Relaxed structures from a DFT study of the aqueous equilibrium [Ce(C3H2O4)(H2O)8]⁺ ⇌ [Ce(C3H2O4)(OH)(H2O)6] + H2O + H⁺; ligand, in any protonation state: malonate

They can include metastable forms and fragments. Learned potentials proposed many of the starting structures.

A dissolved species (3 C, 1 Ce, 12 H and 9 O atoms, charge +1, doublet), relaxed in B3LYP-D4 in a continuum of water:
25
pbc="F F F"
Ce -0.199 -0.594 0.337
O -0.612 1.624 -0.429
C -0.361 2.393 -1.427
O -0.941 3.472 -1.629
C 0.707 1.937 -2.436
C 1.634 0.883 -1.859
O 1.116 -0.274 -1.641
O 2.806 1.174 -1.545
H 1.265 2.816 -2.782
H 0.161 1.511 -3.294
O 2.183 0.091 1.082
O -0.642 0.626 2.569
O 0.464 -2.555 1.885
O -2.739 -0.829 0.644
O -0.971 -2.503 -1.202
H -0.248 -3.133 2.203
H -3.127 -1.719 0.663
H 2.247 0.748 1.793
H -1.901 -2.779 -1.173
H -0.325 1.543 2.616
H -0.31 0.198 3.375
H 1.009 -2.362 2.665
H -0.767 -2.377 -2.143
H -3.117 -0.366 1.409
H 2.667 0.475 0.32

A dissolved species (3 C, 1 Ce, 14 H and 10 O atoms, charge +1, doublet), relaxed in B3LYP-D4 in a continuum of water:
28
pbc="F F F"
Ce -0.217 -0.968 -0.362
O -0.485 1.35 -0.91
C 0.408 2.235 -1.155
O 1.149 2.197 -2.162
C 0.567 3.375 -0.155
C -0.087 3.086 1.195
O 0.404 2.122 1.882
O -1.058 3.779 1.566
H 1.644 3.555 -0.016
H 0.134 4.281 -0.607
O 1.751 0.083 0.849
O -1.307 0.023 1.738
O 1.147 -0.508 -2.468
O -2.647 -1.632 -0.681
O 0.19 -2.76 1.443
O 0.208 -3.222 -1.546
H -1.341 -0.527 2.536
H -0.225 -4.017 -1.196
H -3.297 -1.291 -0.045
H 1.248 0.479 -2.526
H 1.366 0.908 1.274
H -0.116 -3.666 1.278
H -2.858 -2.573 -0.795
H 0.077 -3.254 -2.507
H 2.041 -0.88 -2.517
H -0.086 -2.553 2.35
H -0.755 0.815 1.97
H 2.144 -0.436 1.568

A dissolved species (3 C, 1 Ce, 14 H and 10 O atoms, charge +1, doublet), relaxed in B3LYP-D4 in a continuum of water:
28
pbc="F F F"
Ce -0.205 -0.973 -0.356
O -0.56 1.349 -0.837
C 0.297 2.257 -1.125
O 0.965 2.256 -2.183
C 0.515 3.376 -0.111
C -0.055 3.057 1.271
O 0.483 2.086 1.91
O -1.008 3.735 1.711
H 1.599 3.553 -0.034
H 0.056 4.291 -0.516
O 1.812 0.096 0.761
O -1.209 -0.031 1.804
O 1.007 -0.44 -2.551
O -2.643 -1.622 -0.626
O 0.233 -2.785 1.416
O 0.225 -3.198 -1.586
H -0.658 0.764 2.024
H -0.186 -4.008 -1.243
H -3.268 -1.335 0.06
H 1.077 0.55 -2.594
H 1.435 0.903 1.224
H -0.024 -3.701 1.225
H -2.866 -2.549 -0.813
H 0.067 -3.209 -2.543
H 1.907 -0.784 -2.665
H -0.039 -2.623 2.333
H -1.214 -0.587 2.598
H 2.256 -0.429 1.443

A dissolved species (3 C, 1 Ce, 14 H and 10 O atoms, charge +1, doublet), relaxed in B3LYP-D4 in a continuum of water:
28
pbc="F F F"
Ce 0.107 0.092 0.559
O -1.678 0.037 -1.053
C -1.773 0.203 -2.319
O -2.86 0.275 -2.924
C -0.471 0.285 -3.121
C 0.532 1.321 -2.608
O 0.884 1.241 -1.377
O 0.978 2.175 -3.396
H -0.695 0.473 -4.176
H 0.016 -0.701 -3.034
O 0.238 -2.279 -0.453
O 0.965 -1.016 2.813
O 2.628 -0.563 0.335
O 1.433 1.898 1.916
O -1.405 2.12 1.166
O -1.936 -1.004 1.767
H -0.603 -2.74 -0.603
H 0.828 -2.936 -0.051
H 0.526 -0.703 3.62
H 0.889 -1.983 2.848
H 2.928 -0.737 -0.572
H 2.941 -1.317 0.859
H 2.381 1.696 1.969
H 1.387 2.789 1.533
H -1.465 2.363 2.104
H -2.323 2.021 0.867
H -1.771 -1.873 2.167
H -2.683 -1.14 1.162

A dissolved species (3 C, 1 Ce, 16 H and 11 O atoms, charge +1, doublet), relaxed in B3LYP-D4 in a continuum of water:
31
pbc="F F F"
Ce 0.734 0.484 -0.397
O -2.401 -2.412 0.441
C -2.96 -2.276 1.572
O -3.978 -2.908 1.941
C -2.333 -1.29 2.582
C -1.727 -0.08 1.899
O -0.487 -0.124 1.599
O -2.47 0.898 1.626
H -3.102 -0.977 3.298
H -1.548 -1.843 3.122
O 2.016 2.022 1.223
O -1.006 2.336 -0.06
O 1.516 2.494 -1.849
O 2.418 -0.42 -2.162
O -0.778 0.433 -2.496
O -0.072 -1.903 -0.688
O 2.447 -0.97 0.905
H 2.757 2.531 0.855
H -0.944 -2.067 -0.217
H 2.46 2.505 -2.076
H -1.651 1.905 0.575
H -0.653 1.162 -3.124
H 2.335 -1.924 0.762
H 2.639 -1.36 -2.063
H 2.148 -0.318 -3.089
H -0.755 -0.376 -3.031
H 1.335 3.371 -1.473
H 3.388 -0.797 0.745
H -1.515 2.558 -0.854
H -0.178 -2.253 -1.586
H 2.366 1.599 2.023

A dissolved species (3 C, 1 Ce, 12 H and 9 O atoms, charge +1, doublet), relaxed in B3LYP-D4 in a continuum of water:
25
pbc="F F F"
Ce -0.161 0.603 0.167
O -0.029 -1.452 1.357
C -0.141 -2.696 1.061
O -0.119 -3.606 1.909
C -0.278 -3.061 -0.419
C -1.369 -2.295 -1.17
O -1.302 -1.013 -1.157
O -2.253 -2.929 -1.774
H -0.44 -4.139 -0.522
H 0.683 -2.801 -0.898
O -2.487 1.664 0.339
O 2.26 -0.084 -0.253
O 0.109 1.407 -2.282
O 0.131 1.318 2.632
O 0.809 3.039 0.211
H 1.011 3.446 -0.647
H 2.695 -0.633 0.418
H -0.016 0.705 -2.94
H 0.658 2.107 2.839
H -2.552 2.602 0.582
H 0.441 0.63 3.242
H 1.595 3.198 0.758
H 2.912 0.589 -0.506
H 0.933 1.855 -2.535
H -3.091 1.547 -0.413

A dissolved species (3 C, 1 Ce, 10 H and 8 O atoms, charge +1, doublet), relaxed in B3LYP-D4 in a continuum of water:
22
pbc="F F F"
Ce 0.517 0.477 -0.455
O -1.619 -0.006 0.382
C -2.169 -0.986 1.009
O -3.397 -1.111 1.137
C -1.239 -2.019 1.648
C -0.197 -2.63 0.707
O -0.088 -3.865 0.641
O 0.547 -1.817 0.042
H -1.831 -2.815 2.111
H -0.678 -1.492 2.44
O 0.468 1.964 1.634
O -0.003 -0.329 -2.812
O -0.515 2.542 -1.608
O 2.966 0.723 0.251
H -0.392 2.331 1.896
H 1.1 2.695 1.717
H 0.307 0.188 -3.574
H 0.213 -1.253 -3.016
H -1.071 2.371 -2.385
H 0.091 3.252 -1.877
H 3.358 1.61 0.301
H 3.631 0.169 -0.19

A dissolved species (3 C, 1 Ce, 16 H and 11 O atoms, charge +1, doublet), relaxed in B3LYP-D4 in a continuum of water:
31
pbc="F F F"
Ce -0.333 -0.031 -0.806
O 0.133 -1.283 1.188
C -0.107 -1.018 2.42
O -1.261 -0.934 2.892
C 1.115 -0.74 3.292
C 1.854 0.446 2.657
O 1.322 1.587 2.793
O 2.891 0.218 1.976
H 0.798 -0.497 4.314
H 1.76 -1.63 3.296
O -1.969 1.733 -1.817
O 0.353 0.6 -3.235
O -0.286 2.07 0.665
O -2.536 -0.18 0.582
O -1.855 -1.678 -2.046
O 2.134 0.673 -0.605
O 1.118 -1.982 -1.713
H -2.416 1.483 -2.641
H -2.676 2.031 -1.223
H 1.179 0.2 -3.55
H 0.437 1.548 -3.426
H 0.306 1.966 1.454
H 0.031 2.863 0.205
H -3.01 0.655 0.714
H -2.246 -0.473 1.484
H -1.662 -1.868 -2.978
H -2.808 -1.501 -2.006
H 2.504 0.539 0.305
H 2.752 0.235 -1.21
H 0.628 -2.807 -1.86
H 1.85 -2.224 -1.122

A dissolved species (3 C, 1 Ce, 14 H and 10 O atoms, charge +1, doublet), relaxed in B3LYP-D4 in a continuum of water:
28
pbc="F F F"
Ce 0.117 -0.405 0.406
O -0.032 1.942 -0.119
C -0.214 2.725 -1.118
O 0.089 3.93 -1.118
C -0.833 2.131 -2.396
C -1.507 0.798 -2.131
O -0.731 -0.187 -1.864
O -2.755 0.716 -2.093
H -1.533 2.861 -2.823
H -0.004 1.987 -3.108
O -2.498 -0.329 0.57
O -0.62 -2.796 -0.286
O 2.213 0.726 1.481
O -0.584 -0.059 2.876
O 2.146 -1.083 -1.045
O 1.393 -2.203 1.839
H 0.086 0.364 3.436
H 2.552 0.356 2.312
H 2.95 -0.559 -0.894
H 1.456 -2.002 2.786
H 0.035 -3.507 -0.213
H -2.908 -1.176 0.808
H -1.391 0.467 3.001
H 2.306 -2.37 1.555
H -0.98 -2.864 -1.184
H 1.984 -1.035 -2.001
H 2.114 1.678 1.643
H -2.85 -0.107 -0.32

A dissolved species (3 C, 1 Ce, 12 H and 9 O atoms, charge +1, doublet), relaxed in B3LYP-D4 in a continuum of water:
25
pbc="F F F"
Ce 0.532 0.315 -0.196
O -0.074 -1.461 1.3
C -1.309 -1.818 1.368
O -2.093 -1.398 2.243
C -1.811 -2.717 0.252
C -1.904 -1.981 -1.096
O -1.225 -0.9 -1.238
O -2.615 -2.47 -1.988
H -1.101 -3.547 0.105
H -2.795 -3.14 0.491
O 2.771 -0.878 0.185
O 1.728 2.313 0.94
O -1.166 1.257 1.536
O 1.901 0.767 -2.315
O -0.557 2.369 -1.329
H 2.868 -1.335 1.036
H 3.59 -0.37 0.068
H 2.681 2.231 1.106
H 1.344 2.604 1.783
H -1.862 1.825 1.171
H -1.631 0.517 1.981
H 1.758 1.616 -2.763
H 2.863 0.638 -2.297
H -1.522 2.337 -1.429
H -0.371 3.226 -0.914

A dissolved species (3 C, 1 Ce, 18 H and 12 O atoms, charge +1, doublet), relaxed in B3LYP-D4 in a continuum of water:
34
pbc="F F F"
Ce 0.149 0.232 0.416
O 0.713 -1.17 -1.54
C -0.11 -2.037 -2.006
O -0.041 -3.257 -1.752
C -1.234 -1.485 -2.881
C -1.695 -0.139 -2.333
O -1.842 -0.078 -1.059
O -1.867 0.838 -3.091
H -2.081 -2.187 -2.89
H -0.867 -1.374 -3.912
O 0.114 -2.414 1.063
O -1.485 2.114 1.294
O 2.337 1.04 -1.059
O 2.439 -0.82 1.322
O 1.585 2.173 1.48
O -2.164 -0.8 1.545
O 0.168 0.107 3.044
O -0.124 2.315 -1.25
H -0.774 -2.509 1.443
H 0.102 -2.936 0.235
H -1.35 2.352 2.225
H -1.281 2.919 0.793
H 2.475 0.276 -1.642
H 3.183 1.175 -0.604
H 3.14 -0.856 0.654
H 2.165 -1.743 1.454
H 1.137 2.594 2.231
H 1.755 2.895 0.855
H -2.621 -0.162 2.114
H -2.638 -0.765 0.695
H -0.369 -0.618 3.4
H 1.064 -0.055 3.379
H -0.742 2.063 -1.967
H 0.76 2.315 -1.655

A dissolved species (3 C, 1 Ce, 18 H and 12 O atoms, charge +1, doublet), relaxed in B3LYP-D4 in a continuum of water:
34
pbc="F F F"
Ce 0.607 -0.024 0.683
O -0.152 0.633 -1.578
C -1.205 1.26 -1.933
O -1.57 2.348 -1.42
C -2.055 0.616 -3.012
C -2.8 -0.658 -2.568
O -2.713 -1.042 -1.355
O -3.465 -1.252 -3.444
H -1.408 0.33 -3.856
H -2.804 1.326 -3.391
O 2.207 -0.77 -1.268
O 0.893 0.862 3.121
O -0.439 -2.193 -0.359
O -1.962 0.113 0.935
O -0.161 -1.838 2.469
O 2.566 -1.502 1.562
O -0.144 2.466 0.85
O 2.722 1.494 0.579
H 1.67 -0.622 -2.064
H 2.432 -1.714 -1.279
H 1.61 0.479 3.651
H 1.012 1.823 3.186
H -1.258 -1.883 -0.818
H 0.125 -2.563 -1.055
H -2.285 1.023 1.014
H -2.329 -0.227 0.073
H -0.868 -1.515 3.049
H -0.583 -2.512 1.909
H 2.409 -1.832 2.461
H 3.444 -1.089 1.586
H 0.61 3.07 0.774
H -0.664 2.575 0.003
H 3.12 1.728 1.432
H 3.436 1.087 0.063
